Relaxed structures: P6/mmm SrPd5(10-10) on I4/mmm Sr2ZnN2(110)

3 cells of SrPd5(10-10) on 2 of Sr2ZnN2(110), with [1-210] along [1-10]; the film is strained by +0.8% and −2.9% in the plane and +1.5% along its normal. The learned potential PET-MAD placed the film on the substrate, for up to three pairs of terminations. DFT then relaxed up to 6 Å on each side of the interface, with the rest of the substrate held and the rest of the film rigid, and the same atoms of each slab alone.

The interface (36 N, 45 Pd, 45 Sr and 18 Zn atoms), relaxed in r2SCAN+rVV10:
144
Lattice="5.4323 0 0 0 12.7838 0 0 0 50.4" pbc="T T F"
Sr 2.716 2.091 7.24
Sr 0.002 4.302 7.239
Zn 2.713 6.39 7.179
Sr 0 8.483 7.24
Sr 2.718 10.694 7.239
Zn 5.429 12.782 7.179
N 5.43 1.817 7.29
N 2.705 4.569 7.29
N 2.714 8.209 7.29
N 5.421 10.961 7.29
Zn 2.715 0 9.882
N 2.714 1.82 9.883
Sr 5.432 2.016 9.922
Sr 2.715 4.378 9.923
N 5.427 4.57 9.884
Zn 5.431 6.392 9.882
N 5.43 8.212 9.883
Sr 2.716 8.408 9.922
Sr 5.431 10.77 9.923
N 2.711 10.962 9.884
Zn 0 0 12.616
N 0 1.826 12.616
Sr 2.716 2.022 12.616
Sr 0 4.37 12.616
N 2.716 4.566 12.616
Zn 2.716 6.392 12.616
N 2.716 8.218 12.616
Sr 0 8.414 12.616
Sr 2.716 10.761 12.616
N 0 10.957 12.616
Zn 2.716 0 15.332
N 2.716 1.826 15.332
Sr 0 2.022 15.332
Sr 2.716 4.37 15.332
N 0 4.566 15.332
Zn 0 6.392 15.332
N 0 8.218 15.332
Sr 2.716 8.414 15.332
Sr 0 10.761 15.332
N 2.716 10.957 15.332
Zn 0 0 18.048
N 0 1.826 18.048
Sr 2.716 2.022 18.048
Sr 0 4.37 18.048
N 2.716 4.566 18.048
Zn 2.716 6.392 18.048
N 2.716 8.218 18.048
Sr 0 8.414 18.048
Sr 2.716 10.761 18.048
N 0 10.957 18.048
Zn 2.716 0 20.764
N 2.716 1.826 20.764
Sr 0 2.022 20.764
Sr 2.716 4.37 20.764
N 0 4.566 20.764
Zn 0 6.392 20.764
N 0 8.218 20.764
Sr 2.716 8.414 20.764
Sr 0 10.761 20.764
N 2.716 10.957 20.764
Zn 0 0 23.481
N 0 1.826 23.481
Sr 2.716 2.022 23.481
Sr 0 4.37 23.481
N 2.716 4.566 23.481
Zn 2.716 6.392 23.481
N 2.716 8.218 23.481
Sr 0 8.414 23.481
Sr 2.716 10.761 23.481
N 0 10.957 23.481
Zn 2.692 -0.001 26.135
N 2.687 1.817 26.16
Sr 5.412 2.025 26.203
Sr 2.749 4.387 26.168
N 0.047 4.569 26.185
Zn 0.038 6.391 26.183
N 0.046 8.212 26.186
Sr 2.749 8.395 26.167
Sr 5.411 10.757 26.204
N 2.687 10.965 26.161
N 2.801 4.543 28.719
N 2.801 8.237 28.718
Sr 2.637 1.952 28.784
Sr 2.636 10.828 28.785
N 5.353 1.851 28.862
Sr 0.14 4.425 28.899
Sr 0.138 8.356 28.9
N 5.352 10.928 28.864
Zn 2.845 6.39 29.002
Zn 5.344 12.782 29.174
Pd 3.207 4.224 30.719
Pd 3.198 8.558 30.719
Pd 4.933 2.128 30.923
Pd 4.931 10.652 30.925
Pd 3.343 -0.001 31.028
Pd 4.53 6.393 31.291
Pd 1.798 6.388 31.448
Pd 2.152 2.194 31.871
Pd 2.154 10.589 31.875
Pd 0.619 12.782 31.988
Pd 0.367 4.247 32.206
Pd 0.374 8.534 32.206
Pd 0.228 2.065 33.722
Pd 0.228 10.716 33.723
Pd 0.353 6.391 33.774
Sr 3.13 0 33.948
Sr 3.091 4.339 33.886
Sr 3.094 8.44 33.886
Pd 0.362 4.241 35.326
Pd 0.363 8.54 35.326
Pd 0.374 12.782 35.395
Pd 1.707 2.13 36.162
Pd 4.424 2.128 36.164
Pd 1.707 6.391 36.162
Pd 4.424 6.39 36.164
Pd 1.707 10.652 36.162
Pd 4.424 10.651 36.164
Pd 3.064 -0.001 36.953
Pd 3.064 4.261 36.953
Pd 3.064 8.522 36.953
Sr 0.348 0.007 38.508
Pd 3.067 2.13 38.512
Sr 0.348 4.269 38.508
Pd 3.067 6.391 38.512
Sr 0.348 8.53 38.508
Pd 3.067 10.653 38.512
Pd 3.064 -0.001 40.048
Pd 3.064 4.261 40.048
Pd 3.064 8.522 40.048
Pd 1.708 2.13 40.876
Pd 4.422 2.13 40.88
Pd 1.708 6.391 40.876
Pd 4.422 6.392 40.88
Pd 1.708 10.653 40.876
Pd 4.422 10.653 40.88
Pd 0.348 0 41.675
Pd 0.348 4.261 41.675
Pd 0.348 8.522 41.675
Sr 3.067 0.003 43.072
Sr 3.067 4.264 43.072
Sr 3.067 8.525 43.072
Pd 0.348 2.132 43.247
Pd 0.348 6.393 43.247
Pd 0.348 10.654 43.247

The strained slab of P6/mmm SrPd5(10-10) alone (45 Pd and 9 Sr atoms), relaxed in r2SCAN+rVV10:
54
Lattice="5.4323 0 0 0 12.7838 0 0 0 25.6" pbc="T T F"
Pd 3.1 4.259 6.6
Pd 3.1 8.521 6.6
Pd 3.1 12.782 6.6
Pd 1.768 2.129 7.298
Pd 4.433 2.129 7.298
Pd 1.768 6.39 7.298
Pd 4.433 6.39 7.298
Pd 1.768 10.651 7.298
Pd 4.433 10.651 7.298
Pd 0.384 4.259 7.912
Pd 0.384 8.521 7.912
Pd 0.384 12.782 7.912
Sr 3.1 0.001 9.588
Pd 0.384 2.129 9.592
Sr 3.1 4.262 9.588
Pd 0.384 6.39 9.592
Sr 3.1 8.523 9.588
Pd 0.384 10.651 9.592
Pd 0.384 4.26 11.168
Pd 0.384 8.521 11.168
Pd 0.384 12.782 11.168
Pd 1.743 2.13 11.94
Pd 4.46 2.128 11.943
Pd 1.743 6.391 11.94
Pd 4.46 6.389 11.943
Pd 1.743 10.652 11.94
Pd 4.46 10.651 11.943
Pd 3.099 -0.001 12.731
Pd 3.099 4.26 12.731
Pd 3.099 8.522 12.731
Sr 0.384 0.007 14.286
Pd 3.103 2.13 14.29
Sr 0.384 4.269 14.286
Pd 3.103 6.391 14.29
Sr 0.384 8.53 14.286
Pd 3.103 10.652 14.29
Pd 3.1 -0.001 15.826
Pd 3.1 4.26 15.826
Pd 3.1 8.522 15.826
Pd 1.743 2.13 16.654
Pd 4.458 2.13 16.658
Pd 1.743 6.391 16.654
Pd 4.458 6.391 16.658
Pd 1.743 10.652 16.654
Pd 4.458 10.653 16.658
Pd 0.384 0 17.454
Pd 0.384 4.261 17.454
Pd 0.384 8.522 17.454
Sr 3.103 0.003 18.851
Sr 3.103 4.264 18.851
Sr 3.103 8.525 18.851
Pd 0.384 2.131 19.026
Pd 0.384 6.393 19.026
Pd 0.384 10.654 19.026

The interface (36 N, 45 Pd, 45 Sr and 18 Zn atoms), relaxed in r2SCAN+rVV10:
144
Lattice="5.4323 0 0 0 12.7838 0 0 0 50.4" pbc="T T F"
Zn 2.713 6.39 6.94
Zn 5.429 12.782 6.94
Sr 2.716 2.091 7.001
Sr 0.002 4.302 7
Sr 0 8.483 7.001
Sr 2.718 10.694 7
N 5.43 1.817 7.051
N 2.705 4.569 7.051
N 2.714 8.209 7.051
N 5.421 10.961 7.051
Zn 2.715 0 9.642
N 2.714 1.82 9.644
N 5.427 4.57 9.645
Zn 5.431 6.392 9.642
N 5.43 8.212 9.644
N 2.711 10.962 9.645
Sr 5.432 2.016 9.683
Sr 2.715 4.378 9.683
Sr 2.716 8.408 9.683
Sr 5.431 10.77 9.683
Zn 0 0 12.377
N 0 1.826 12.377
Sr 2.716 2.022 12.377
Sr 0 4.37 12.377
N 2.716 4.566 12.377
Zn 2.716 6.392 12.377
N 2.716 8.218 12.377
Sr 0 8.414 12.377
Sr 2.716 10.761 12.377
N 0 10.957 12.377
Zn 2.716 0 15.093
N 2.716 1.826 15.093
Sr 0 2.022 15.093
Sr 2.716 4.37 15.093
N 0 4.566 15.093
Zn 0 6.392 15.093
N 0 8.218 15.093
Sr 2.716 8.414 15.093
Sr 0 10.761 15.093
N 2.716 10.957 15.093
Zn 0 0 17.809
N 0 1.826 17.809
Sr 2.716 2.022 17.809
Sr 0 4.37 17.809
N 2.716 4.566 17.809
Zn 2.716 6.392 17.809
N 2.716 8.218 17.809
Sr 0 8.414 17.809
Sr 2.716 10.761 17.809
N 0 10.957 17.809
Zn 2.716 0 20.525
N 2.716 1.826 20.525
Sr 0 2.022 20.525
Sr 2.716 4.37 20.525
N 0 4.566 20.525
Zn 0 6.392 20.525
N 0 8.218 20.525
Sr 2.716 8.414 20.525
Sr 0 10.761 20.525
N 2.716 10.957 20.525
Zn 0 0 23.241
N 0 1.826 23.241
Sr 2.716 2.022 23.241
Sr 0 4.37 23.241
N 2.716 4.566 23.241
Zn 2.716 6.392 23.241
N 2.716 8.218 23.241
Sr 0 8.414 23.241
Sr 2.716 10.761 23.241
N 0 10.957 23.241
N 2.717 1.822 25.949
Sr 0.001 1.991 25.934
Zn 0.001 6.392 25.945
Sr 0.001 10.793 25.934
N 2.717 10.962 25.949
Zn 2.717 0 25.95
Sr 2.717 4.37 25.961
N 0.001 4.569 25.952
N 0.001 8.216 25.952
Sr 2.717 8.414 25.961
Sr 0.001 4.307 28.509
Sr 0.001 8.478 28.509
N 0.002 1.85 28.608
N 2.718 4.548 28.607
N 2.716 8.237 28.607
N 0.002 10.935 28.608
Zn 0.001 0.001 28.713
Sr 2.718 1.992 28.672
Sr 2.718 10.793 28.671
Zn 2.718 6.393 28.835
Pd 2.721 4.482 30.772
Pd 2.726 8.303 30.772
Pd 2.724 0 30.925
Sr 0.004 2.028 31.254
Sr 0.004 10.757 31.254
Sr 0.013 6.393 31.489
Pd 2.719 2.171 32.426
Pd 2.72 10.615 32.428
Pd 2.73 6.393 32.796
Pd 1.368 4.23 33.341
Pd 4.083 4.223 33.335
Pd 1.368 8.556 33.34
Pd 4.083 8.561 33.336
Pd 1.386 0.001 33.352
Pd 4.06 0.002 33.351
Pd 0.011 2.114 34.246
Pd 0.009 10.672 34.246
Pd 0.001 6.393 34.291
Sr 2.725 2.127 35.728
Sr 2.724 10.66 35.728
Pd 0.007 0.001 35.762
Pd 0.007 4.244 35.754
Sr 2.721 6.394 35.806
Pd 0.007 8.542 35.754
Pd 0.007 2.132 37.325
Pd 0.007 6.393 37.325
Pd 0.007 10.654 37.325
Pd 1.366 0.001 38.114
Pd 4.083 0 38.117
Pd 1.366 4.263 38.114
Pd 4.083 4.261 38.117
Pd 1.366 8.524 38.114
Pd 4.083 8.522 38.117
Pd 2.721 2.131 38.888
Pd 2.721 6.393 38.888
Pd 2.721 10.654 38.888
Pd 2.726 0.001 40.455
Sr 0.005 2.136 40.472
Pd 2.726 4.262 40.455
Sr 0.005 6.397 40.472
Pd 2.726 8.523 40.455
Sr 0.005 10.658 40.472
Pd 2.725 2.131 42.133
Pd 2.725 6.392 42.133
Pd 2.725 10.654 42.133
Pd 1.344 0 42.777
Pd 4.106 0 42.78
Pd 1.344 4.261 42.777
Pd 4.106 4.261 42.78
Pd 1.344 8.522 42.777
Pd 4.106 8.523 42.78
Pd 0.008 2.13 43.478
Pd 0.008 6.391 43.478
Pd 0.008 10.652 43.478

The strained slab of P6/mmm SrPd5(10-10) alone (45 Pd and 9 Sr atoms), relaxed in r2SCAN+rVV10:
54
Lattice="5.4323 0 0 0 12.7838 0 0 0 25.6" pbc="T T F"
Pd 2.722 0.001 6.557
Pd 2.722 4.262 6.557
Pd 2.722 8.524 6.557
Sr 0.008 2.133 6.744
Sr 0.008 6.394 6.744
Sr 0.008 10.656 6.744
Pd 2.723 2.131 8.143
Pd 2.723 6.393 8.143
Pd 2.723 10.654 8.143
Pd 1.369 0.001 8.933
Pd 4.081 0.001 8.929
Pd 1.369 4.262 8.933
Pd 4.081 4.262 8.929
Pd 1.369 8.523 8.933
Pd 4.081 8.523 8.929
Pd 0.006 2.131 9.774
Pd 0.006 6.393 9.774
Pd 0.006 10.654 9.774
Pd 0.007 0.001 11.31
Sr 2.722 2.133 11.307
Pd 0.007 4.262 11.31
Sr 2.722 6.394 11.307
Pd 0.007 8.523 11.31
Sr 2.722 10.655 11.307
Pd 0.006 2.131 12.872
Pd 0.006 6.392 12.872
Pd 0.006 10.654 12.872
Pd 1.365 0.001 13.662
Pd 4.082 -0.001 13.665
Pd 1.365 4.262 13.662
Pd 4.082 4.261 13.665
Pd 1.365 8.523 13.662
Pd 4.082 8.522 13.665
Pd 2.72 2.131 14.435
Pd 2.72 6.392 14.435
Pd 2.72 10.653 14.435
Pd 2.725 0 16.003
Sr 0.004 2.135 16.02
Pd 2.725 4.261 16.003
Sr 0.004 6.396 16.02
Pd 2.725 8.523 16.003
Sr 0.004 10.658 16.02
Pd 2.724 2.131 17.681
Pd 2.724 6.392 17.681
Pd 2.724 10.653 17.681
Pd 1.342 -0.001 18.325
Pd 4.104 0 18.328
Pd 1.342 4.261 18.325
Pd 4.104 4.261 18.328
Pd 1.342 8.522 18.325
Pd 4.104 8.522 18.328
Pd 0.007 2.129 19.025
Pd 0.007 6.391 19.025
Pd 0.007 10.652 19.025
